Relaxed structures: C2/m HgCdO2(11-1) on P3221 SiO2(01-11)

3 cells of HgCdO2(11-1) on 2 of SiO2(01-11), with [011] along [1-213]; the film is strained by +0.5% and −4.0% in the plane and +2.1% along its normal. The learned potential PET-MAD placed the film on the substrate, for up to three pairs of terminations. DFT then relaxed up to 6 Å on each side of the interface, with the rest of the substrate held and the rest of the film rigid, and the same atoms of each slab alone.

The interface (24 Cd, 24 Hg, 120 O and 36 Si atoms), relaxed in r2SCAN+rVV10:
204
Lattice="-2.437 6.8404 0 -9.748 0 0 0 0 56" pbc="T T F"
O -11.077 5.478 7.247
O -6.203 5.478 7.247
O -7.939 3.472 8.046
O -3.066 3.472 8.046
Si -7.017 4.816 8.361
Si -2.143 4.816 8.361
O -9.861 1.616 8.511
O -4.987 1.616 8.511
Si -8.438 2.265 8.931
Si -3.564 2.265 8.931
O -7.445 0.99 9.06
O -2.571 0.99 9.06
O -8.102 5.864 9.15
O -3.228 5.864 9.15
Si -5.941 0.562 9.216
Si -1.067 0.562 9.216
O -11.042 4.306 9.719
O -6.168 4.306 9.719
O -8.648 2.708 10.492
O -3.774 2.708 10.492
O -5.596 0.84 11.162
O -0.722 0.84 11.162
Si -11.028 4.703 11.25
Si -6.154 4.703 11.25
O -10.036 5.973 11.534
O -5.162 5.973 11.534
Si -9.575 2.236 11.684
Si -4.701 2.236 11.684
O -7.569 5.136 11.885
O -2.695 5.136 11.885
O -10.605 3.386 12.113
O -5.731 3.386 12.113
Si -8.588 6.329 12.104
Si -3.714 6.329 12.104
O -8.641 1.922 12.94
O -3.767 1.922 12.94
O -8.641 6.646 13.68
O -3.767 6.646 13.68
Si -8.616 2.183 14.535
Si -3.742 2.183 14.535
O -10.51 5.115 14.683
O -5.636 5.115 14.683
O -7.656 3.445 14.855
O -2.782 3.445 14.855
Si -9.575 6.402 14.97
Si -4.701 6.402 14.97
O -10.093 2.519 15.085
O -5.219 2.519 15.085
O -8.073 0.849 15.258
O -3.199 0.849 15.258
Si -11.053 3.78 15.406
Si -6.179 3.78 15.406
O -8.641 6.158 16.261
O -3.767 6.158 16.261
O -11.078 4.042 17.002
O -6.204 4.042 17.002
Si -8.616 6.419 17.857
Si -3.742 6.419 17.857
O -8.073 2.51 18.005
O -3.199 2.51 18.005
O -5.219 0.84 18.177
O -0.345 0.84 18.177
Si -7.138 3.797 18.292
Si -2.264 3.797 18.292
O -10.093 6.755 18.407
O -5.219 6.755 18.407
O -8.073 5.085 18.579
O -3.199 5.085 18.579
Si -8.616 1.176 18.728
Si -3.742 1.176 18.728
O -6.204 3.553 19.583
O -1.33 3.553 19.583
O -8.641 1.437 20.323
O -3.767 1.437 20.323
Si -11.039 3.833 21.188
Si -6.179 3.818 21.181
O -3.237 6.76 21.302
O -8.037 6.743 21.425
O -10.07 5.083 21.529
O -5.223 5.08 21.492
Si -9.587 1.183 21.609
Si -4.676 1.208 21.637
O -7.662 4.137 21.707
O -2.772 4.18 21.723
O -10.487 2.496 21.906
O -5.621 2.491 21.903
Si -8.595 5.392 22.125
Si -3.753 5.427 22.065
O -8.653 0.859 22.875
O -3.675 1.054 22.889
O -3.796 5.686 23.648
O -8.57 5.57 23.715
Si -8.45 1.255 24.427
Si -3.535 1.445 24.445
O -7.484 2.558 24.469
O -2.509 2.689 24.647
O -5.719 4.42 24.917
O -4.974 1.881 25.05
O -9.864 1.654 25.087
Si -4.598 5.607 25.063
O -7.799 0.04 25.237
Si -9.227 5.586 25.207
O -3.002 0.166 25.258
Si -6.181 2.945 25.329
O -10.223 4.278 25.301
Si -1.135 2.834 25.503
O -3.663 5.415 26.319
O -8.197 5.702 26.402
O -6.552 2.763 26.93
O -1.472 2.543 27.09
Hg -5.32 1.286 27.727
Hg -3.084 3.538 27.877
O -9.351 0.316 28.076
Cd -6.883 4.795 28.117
Cd -4.219 6.629 28.095
Cd -9.206 2.361 28.319
Hg -10.375 5.798 28.252
O -3.989 0.11 28.594
O -9.041 4.409 28.755
O -4.577 4.403 28.823
O -1.809 0.15 30.36
O -6.772 4.561 30.447
O -9.198 2.244 30.588
Hg -5.28 3.353 30.982
Hg -2.855 5.687 30.952
Cd -6.453 6.75 30.964
Hg -7.717 1.029 31.089
Cd -1.654 2.224 31.102
Cd -8.921 4.457 31.061
O -11.191 4.408 31.531
O -3.839 2.103 31.572
O -8.672 6.667 31.571
O -1.304 1.912 33.269
O -8.615 4.192 33.269
O -6.178 6.473 33.269
Hg -9.664 0.637 33.892
Cd -3.57 1.777 33.892
Hg -7.227 2.917 33.892
Cd -10.881 4.057 33.892
Hg -4.79 5.197 33.892
Cd -8.444 6.337 33.892
O -5.839 1.642 34.514
O -3.402 3.922 34.514
O -10.713 6.202 34.514
O -3.222 1.483 36.162
O -10.533 3.763 36.162
O -8.096 6.043 36.162
Hg -1.835 0.208 36.785
Cd -5.488 1.348 36.785
Hg -9.145 2.488 36.785
Cd -3.051 3.628 36.785
Hg -6.708 4.768 36.785
Cd -10.362 5.908 36.785
O -7.757 1.213 37.407
O -5.32 3.493 37.407
O -2.883 5.773 37.407
O -5.141 1.054 39.055
O -2.703 3.334 39.055
O -10.015 5.615 39.055
Cd -7.407 0.919 39.678
Hg -1.316 2.059 39.678
Cd -4.97 3.199 39.678
Hg -8.627 4.339 39.678
Cd -2.533 5.479 39.678
Hg -6.19 6.619 39.678
O -9.675 0.784 40.3
O -7.238 3.064 40.3
O -4.801 5.344 40.3
O -7.059 0.625 41.949
O -4.622 2.905 41.949
O -2.185 5.186 41.949
Cd -9.325 0.49 42.572
Hg -3.234 1.63 42.572
Cd -6.888 2.77 42.572
Hg -10.545 3.91 42.572
Cd -4.451 5.05 42.572
Hg -8.108 6.19 42.572
O -1.845 0.355 43.194
O -9.156 2.635 43.194
O -6.719 4.915 43.194
O -9.091 0.179 44.87
O -6.654 2.46 44.87
O -4.217 4.74 44.87
Hg -5.205 1.241 45.392
Hg -2.768 3.521 45.392
Hg -10.079 5.801 45.392
Cd -1.54 0.093 45.466
Cd -8.851 2.373 45.466
Cd -6.414 4.653 45.466
O -3.759 0.026 45.922
O -1.322 2.306 45.922
O -8.633 4.586 45.922
O -8.656 2.183 47.829
O -6.219 4.463 47.829
O -3.782 6.743 47.829
Cd -1.174 2.134 48.191
Cd -8.485 4.414 48.191
Cd -6.048 6.694 48.191
Hg -7.194 0.932 48.316
Hg -4.757 3.212 48.316
Hg -2.32 5.492 48.316
O -3.311 1.955 48.751
O -10.622 4.236 48.751
O -8.185 6.516 48.751

The strained slab of C2/m HgCdO2(11-1) alone (24 Cd, 24 Hg and 48 O atoms), relaxed in r2SCAN+rVV10:
96
Lattice="-2.437 6.8404 0 -9.748 0 0 0 0 34.56" pbc="T T F"
O -9.604 0.344 6.752
O -7.167 2.625 6.752
O -4.73 4.905 6.752
Hg -5.719 1.373 7.2
Hg -3.282 3.653 7.2
Hg -10.593 5.933 7.2
Cd -1.993 0.167 7.316
Cd -9.304 2.447 7.316
Cd -6.867 4.728 7.316
O -4.255 0.115 7.674
O -1.818 2.395 7.674
O -9.129 4.675 7.674
O -9.161 2.278 9.584
O -6.724 4.558 9.584
O -4.287 6.838 9.584
Cd -1.628 2.207 10.047
Cd -8.939 4.487 10.047
Cd -6.502 6.767 10.047
Hg -7.709 1.06 10.113
Hg -5.273 3.34 10.113
Hg -2.836 5.62 10.113
O -3.822 2.117 10.634
O -11.133 4.397 10.634
O -8.696 6.677 10.634
O -1.324 1.936 12.312
O -8.635 4.216 12.312
O -6.198 6.497 12.312
Hg -9.684 0.661 12.935
Cd -3.59 1.801 12.935
Hg -7.247 2.941 12.935
Cd -10.9 4.081 12.935
Hg -4.81 5.221 12.935
Cd -8.463 6.361 12.935
O -5.858 1.666 13.557
O -3.421 3.946 13.557
O -10.732 6.226 13.557
O -3.242 1.507 15.205
O -10.553 3.787 15.205
O -8.116 6.067 15.205
Hg -1.854 0.232 15.828
Cd -5.508 1.372 15.828
Hg -9.165 2.512 15.828
Cd -3.071 3.652 15.828
Hg -6.728 4.792 15.828
Cd -10.382 5.932 15.828
O -7.777 1.237 16.45
O -5.34 3.517 16.45
O -2.902 5.797 16.45
O -5.16 1.078 18.098
O -2.723 3.358 18.098
O -10.034 5.639 18.098
Cd -7.426 0.943 18.721
Hg -1.335 2.083 18.722
Cd -4.989 3.223 18.721
Hg -8.646 4.363 18.722
Cd -2.552 5.503 18.721
Hg -6.209 6.643 18.722
O -9.695 0.808 19.344
O -7.258 3.088 19.344
O -4.821 5.368 19.344
O -7.078 0.649 20.992
O -4.641 2.929 20.992
O -2.204 5.21 20.992
Cd -9.344 0.514 21.615
Hg -3.254 1.654 21.615
Cd -6.907 2.794 21.615
Hg -10.565 3.934 21.615
Cd -4.47 5.074 21.615
Hg -8.128 6.214 21.615
O -1.865 0.379 22.237
O -9.176 2.659 22.237
O -6.739 4.939 22.237
O -9.111 0.203 23.913
O -6.674 2.484 23.913
O -4.237 4.764 23.913
Hg -5.225 1.265 24.435
Hg -2.788 3.545 24.435
Hg -10.099 5.825 24.435
Cd -1.56 0.117 24.509
Cd -8.871 2.397 24.509
Cd -6.434 4.677 24.509
O -3.779 0.05 24.965
O -1.341 2.33 24.965
O -8.652 4.61 24.965
O -8.675 2.207 26.872
O -6.238 4.487 26.872
O -3.801 6.767 26.872
Cd -1.194 2.158 27.234
Cd -8.505 4.438 27.234
Cd -6.068 6.718 27.234
Hg -7.214 0.956 27.359
Hg -4.777 3.236 27.359
Hg -2.34 5.516 27.359
O -3.331 1.98 27.794
O -10.642 4.26 27.794
O -8.205 6.54 27.794
